Relaxed structures: amorphous Hf60La40 oxynitride with 46% N

A learned potential made each cell by melting and quenching, and DFT then relaxed it at 0 K.

A cell of the glass, with its volume free (Hf25La16N28O32), relaxed in r2SCAN+rVV10:
101
Lattice="11.562 0 0 0 11.562 0 0 0 11.562" pbc="T T T"
O 7.498 0.105 0.348
O 0.125 3.232 0.383
O 2.245 6.634 0.482
O 8.991 2.361 0.864
Hf 1.511 4.719 0.857
O 8.501 5.385 0.954
N 5.847 6.786 1.036
N 4.832 9.624 0.966
La 2.914 11.064 1.102
Hf 3.945 7.795 1.306
O 11.277 5.566 1.351
O 10.605 9.967 1.359
La 6.242 4.627 1.495
N 4.365 1.746 1.645
La 7.985 7.772 1.604
La 11.119 1.413 1.685
La 0.274 7.855 1.652
La 6.822 1.386 2.145
N 2.332 8.978 2.227
O 1.74 1.249 2.578
N 2.445 4.346 2.604
Hf 3.216 2.475 3.096
La 9.644 5.092 3.198
O 10.069 7.496 3.199
N 4.135 7.139 3.321
O 10.523 3.005 3.384
O 7.069 5.956 3.452
La 9.816 10.018 3.635
N 7.632 3.147 3.675
N 7.501 8.849 3.891
O 10.728 0.561 3.989
N 7.98 0.214 4.114
Hf 3.205 5.442 4.145
Hf 5.952 7.563 4.2
Hf 2.988 8.817 4.191
Hf 9.182 1.906 4.466
N 4.693 4.12 4.488
O 3.229 1.554 4.985
Hf 6.816 4.479 4.997
N 4.871 9.518 5.017
Hf 6.871 10.404 5.174
N 2.051 10.395 5.277
O 8.866 5.105 5.464
N 2.271 7.509 5.549
La 0.803 1.091 5.654
O 2.027 4.678 5.673
Hf 3.887 11.333 5.727
N 10.566 9.549 5.825
O 6.167 6.569 5.874
La 9.198 7.55 6.14
O 5.823 0.302 6.327
O 9.896 1.931 6.343
Hf 0.857 9.274 6.603
La 3.726 3.156 6.777
O 7.822 9.67 6.794
Hf 1.879 6.172 6.958
O 0.03 7.11 7.141
N 6.743 3.99 7.193
La 9.597 11.272 7.339
O 1.581 2.534 7.439
La 9.301 4 7.669
N 3.796 5.578 7.709
Hf 5.875 5.754 7.741
N 3.582 11.418 7.684
La 4.505 8.743 7.772
N 0.432 11.16 7.796
O 9.169 6.222 8.029
N 2.17 8.99 8.381
Hf 5.52 0.449 8.479
N 6.537 7.517 8.496
O 9.835 8.63 8.748
N 7.292 1.369 8.862
O 4.645 2.4 8.981
Hf 7.795 9.04 8.964
Hf 2.059 11.057 8.98
O 1.604 6.315 9.14
Hf 10.872 6.727 9.052
N 5.955 10.112 9.068
Hf 6.59 3.263 9.381
O 8.792 10.915 9.527
La 0.761 2.667 9.633
N 10.847 4.779 9.708
N 5.608 5.214 9.834
Hf 3.505 5.484 9.784
N 8.529 3.402 10.012
Hf 1.988 8.105 10.191
N 4 7.549 10.338
O 2.28 1.051 10.483
Hf 8.577 1.282 10.543
Hf 5.994 7.124 10.526
O 4.775 0.29 10.61
O 10.611 1.004 10.567
La 10.638 10.087 10.601
O 11.515 7.807 10.732
N 2.757 3.884 10.87
O 1.652 10.014 10.851
N 7.489 8.665 10.994
Hf 4.065 2.179 11.058
Hf 6.117 10.38 11.166
O 6.002 2.858 11.36
Hf 9.794 4.181 11.421

A cell of the glass, with its volume free (Hf23La16N26O31), relaxed in r2SCAN+rVV10:
96
Lattice="11.3858 0 0 0 11.3858 0 0 0 11.3858" pbc="T T T"
N 6.419 7.367 0.113
N 10.096 2.986 0.189
O 3.536 9.763 0.361
Hf 7.329 3.125 0.641
O 2.557 4.006 0.638
Hf 5.924 9.315 0.622
N 8.002 5.09 0.676
O 11.064 9.193 0.655
Hf 8.301 7.213 0.905
N 1.447 1.301 0.972
N 5.673 0.079 1.063
Hf 3.624 0.42 1.137
O 5.431 3.622 1.23
N 7.984 9.452 1.284
Hf 10.803 1.349 1.411
Hf 7.607 0.241 1.834
La 5.118 6.024 1.848
N 2.741 6.923 1.886
Hf 2.077 2.893 2.215
Hf 3.3 8.855 2.286
N 5.256 8.5 2.425
Hf 10.1 9.211 2.366
N 7.814 2.311 2.483
N 9.793 11.279 2.517
O 3.697 1.918 2.563
O 2.614 10.745 2.642
N 9.04 7.175 2.911
O 0.152 2.356 3.074
La 8.714 4.67 3.332
La 5.596 2.686 3.744
N 6.402 5.005 3.739
O 1.988 4.153 3.823
O 6.823 11.309 3.815
N 11.37 8.467 3.904
La 1.737 6.552 4.077
La 6.707 9.008 4.233
O 2.896 8.586 4.277
La 1.196 10.503 4.571
La 8.972 1.016 4.66
Hf 0.259 3.439 4.779
O 11.082 5.436 4.787
O 9.665 3.204 5.03
Hf 9.987 7.326 4.959
O 8.9 8.982 5.268
O 4.333 1.441 5.498
Hf 6.331 5.736 5.604
O 5.2 7.325 5.588
O 7.065 2.058 5.658
N 10.715 11.353 5.921
O 8.266 6.164 5.982
O 5.107 9.953 6.003
Hf 5.937 0.439 6.123
Hf 3.538 8.644 6.221
N 0.993 2.65 6.491
O 7.674 10.843 6.508
O 2.195 6.875 6.639
N 5.435 4.328 6.741
N 1.905 9.746 6.672
Hf 9.435 10.043 7.002
N 10.615 7.204 7.1
Hf 0.028 1.037 7.529
La 3.344 2.089 7.508
La 7.222 3.254 7.702
Hf 0.89 8.325 7.722
La 0.143 4.748 7.755
La 4.026 5.819 8.013
O 5.702 0.943 8.093
O 4.129 8.177 8.104
La 6.178 9.087 8.131
Hf 8.837 6.831 8.191
O 9.406 0.457 8.371
O 6.675 6.539 8.416
N 8.452 8.812 8.367
O 11.107 9.85 8.553
O 10.818 2.633 8.709
O 1.597 0.774 8.758
N 9.027 4.737 8.827
N 2.914 3.898 9.01
O 1.587 8.072 9.579
Hf 9.478 1.686 10.018
N 6.314 3.307 10.04
O 0.336 5.077 10.095
O 6.285 10.201 10.099
Hf 5.9 0.817 10.29
La 1.282 2.654 10.331
Hf 6.573 5.724 10.25
La 9.217 9.733 10.342
La 1.347 10.264 10.424
N 4.573 5.654 10.547
N 9.278 7.06 10.47
N 3.944 1.454 10.659
Hf 4.323 3.571 10.721
Hf 9.771 4.989 10.657
O 10.701 0.384 10.861
La 2.172 6.335 11.062
N 7.835 1.12 11.151

A cell of the glass, with its volume free (Hf25La16N28O32), relaxed in r2SCAN+rVV10:
101
Lattice="11.5194 0 0 0 11.5194 0 0 0 11.5194" pbc="T T T"
O 9.049 2.396 0.047
La 4.922 0.002 0.072
O 8.643 7.424 0.09
Hf 4.518 5.462 0.164
N 11.448 3.706 0.346
O 0.264 7.394 0.36
O 5.738 9.31 0.478
Hf 7.763 9.328 0.514
O 7.614 11.339 0.569
Hf 2.182 8.105 0.79
N 2.629 1.178 1.11
Hf 9.48 0.348 1.309
N 3.476 4.014 1.31
Hf 7.331 6.146 1.262
O 7.521 4.084 1.494
Hf 10.178 7.667 1.517
N 9.641 9.661 1.536
Hf 1.666 11.008 1.495
Hf 9.736 3.742 1.64
O 5.519 1.673 1.774
O 9.382 5.792 1.889
N 5.349 6.251 1.904
N 3.305 9.634 1.907
Hf 5.031 8.308 2.083
La 1.339 4.723 2.235
O 7.264 8.121 2.231
N 11.34 0.059 2.419
Hf 3.63 2.224 2.488
N 2.523 6.959 2.542
N 8.981 1.903 2.723
Hf 7.026 2.572 2.705
N 10.894 4.058 3.3
N 10.996 7.801 3.359
Hf 10.755 10.016 3.688
O 3.899 0.572 3.792
La 4.136 5.291 3.781
N 2.492 3.17 4.032
Hf 1.368 7.758 4.033
La 11.262 1.904 4.096
N 5.301 8.902 4.071
N 1.431 9.849 4.138
Hf 3.596 10.168 4.058
Hf 7.299 8.33 4.441
O 8.823 9.691 4.355
N 6.332 3.248 4.466
N 7.714 6.345 4.457
La 10.076 5.797 4.646
N 10.65 11.443 5.543
N 1.371 6.49 5.567
Hf 6.934 5.017 5.716
La 3.292 1.467 5.89
O 4.923 5.385 5.851
O 8.673 3.95 6.104
O 11.035 8.765 6.073
N 3.385 10.337 6.064
La 7.308 1.841 6.295
O 11.235 2.786 6.416
Hf 1.318 10.175 6.36
O 7.608 8.643 6.46
Hf 9.271 10.004 6.486
La 1.555 4.414 6.784
O 10.813 5.597 7.045
O 5.199 0.921 7.144
O 7.675 11.22 7.071
La 5.353 9.834 7.234
N 1.536 0.445 7.325
Hf 11.046 0.902 7.418
Hf 0.426 7.379 7.365
O 3.485 3.257 7.599
O 7.021 5.878 7.558
Hf 9.893 3.894 7.719
O 6.469 3.267 7.966
La 4.795 5.413 8.147
O 4.615 7.719 8.088
N 1.432 9.147 8.194
N 10.188 10.695 8.194
N 1.861 6.316 8.513
N 9.504 2.034 8.59
Hf 4.861 2.139 8.734
O 10.524 7.505 8.949
O 0.205 3.66 8.98
Hf 3.004 8.077 9.15
La 8.09 7.085 9.16
O 3.919 9.986 9.263
Hf 2.199 11.203 9.272
O 9.234 4.867 9.437
La 8.2 0.137 9.459
O 0.762 1.093 9.837
N 3.537 1.071 9.852
O 8.081 9.393 10.019
O 6.264 1.4 10.058
O 4.544 3.886 10.122
La 0.003 5.659 10.126
La 10.94 9.566 10.093
Hf 10.714 2.262 10.346
La 7.336 3.584 10.339
La 2.38 2.819 10.807
N 6.515 5.766 10.918
O 10.19 0.256 10.964
N 3.353 7.084 11.049
N 1.602 9.978 11.201

A cell of the glass, with its volume free (Hf23La16N26O31), relaxed in r2SCAN+rVV10:
96
Lattice="11.4701 0 0 0 11.4701 0 0 0 11.4701" pbc="T T T"
Hf 5.962 3.332 0.135
La 3.339 9.363 0.252
N 5.558 5.546 0.373
Hf 6.399 10.921 0.365
N 3.863 3.2 0.574
O 7.763 7.35 0.617
Hf 9.417 0.084 0.682
O 11.138 10.619 0.676
Hf 3.917 1.083 1.025
Hf 0.494 5.561 1.194
O 8.985 4.633 1.36
N 2.503 5.532 1.445
Hf 7.012 5.818 1.724
N 4.782 10.785 1.722
O 9.499 1.918 1.801
O 7.908 10.66 1.766
N 6.567 3.629 2.127
Hf 2.687 3.546 2.329
La 0.185 8.999 2.321
N 10.953 6.775 2.442
N 2.456 8.904 2.419
N 2.424 1.452 2.515
O 0.678 3.918 2.714
Hf 8.324 3.253 2.868
N 6.012 6.683 3.222
La 0.144 1.402 3.313
La 3.517 6.933 3.398
La 6.831 9.104 3.404
O 8.438 5.03 3.926
La 3.323 10.656 3.888
O 10.84 10.716 3.89
Hf 9.768 6.519 4.033
N 3.314 4.036 4.174
O 4.741 1 4.566
N 8.85 8.233 4.562
O 7.825 2.613 4.694
La 5.947 4.789 4.742
O 4.809 9.034 4.739
O 7.729 10.759 4.819
Hf 1.021 4.487 4.89
O 1.84 6.392 4.973
N 11.227 2.692 5.182
Hf 9.546 10.023 5.264
Hf 3.443 2.28 5.38
N 10.86 5.786 5.603
O 4.583 6.421 5.84
O 2.277 9.022 5.828
La 6.594 1.042 5.907
N 2.076 0.716 5.971
La 9.315 3.825 6.167
Hf 0.805 7.21 6.49
Hf 4.239 8.287 6.54
N 11.003 8.835 6.462
N 1.827 3.754 6.645
O 7.196 5.178 6.744
N 4.742 2.787 6.799
Hf 0.709 2.011 6.932
Hf 1.939 10.431 7.179
O 9.166 10.758 7.215
La 8.118 7.355 7.258
La 3.718 4.959 7.513
O 7.838 2.676 7.592
O 2.665 7.213 7.645
N 6.001 8.333 7.734
N 3.828 10.26 7.799
O 0.161 0.16 7.986
O 10.672 3.118 8.035
Hf 10.646 9.663 8.214
O 6.318 0.46 8.272
O 0.296 6.241 8.383
Hf 5.615 10.097 8.649
Hf 7.085 4.264 8.655
La 8.704 1.027 8.876
La 4.331 1.797 8.998
O 1.646 2.375 9.032
Hf 0.583 4.197 9.092
O 9.363 8.434 9.074
N 1.106 9.314 9.064
N 7.963 6 9.245
N 5.216 4.105 9.516
Hf 1.691 7.348 9.532
O 2.352 5.107 9.591
La 0.827 0.46 10.272
La 6.098 7.231 10.286
O 7.888 3.265 10.401
O 3.528 7.242 10.506
N 5.513 9.557 10.598
N 10.203 1.423 10.738
La 9.604 6.854 10.707
O 8.19 11.051 10.653
N 11.156 4.485 10.926
O 2.985 0.221 10.988
Hf 3.631 5.164 11.239
N 5.729 1.306 11.292
O 0.614 7.173 11.282
Hf 9.625 3.242 11.444
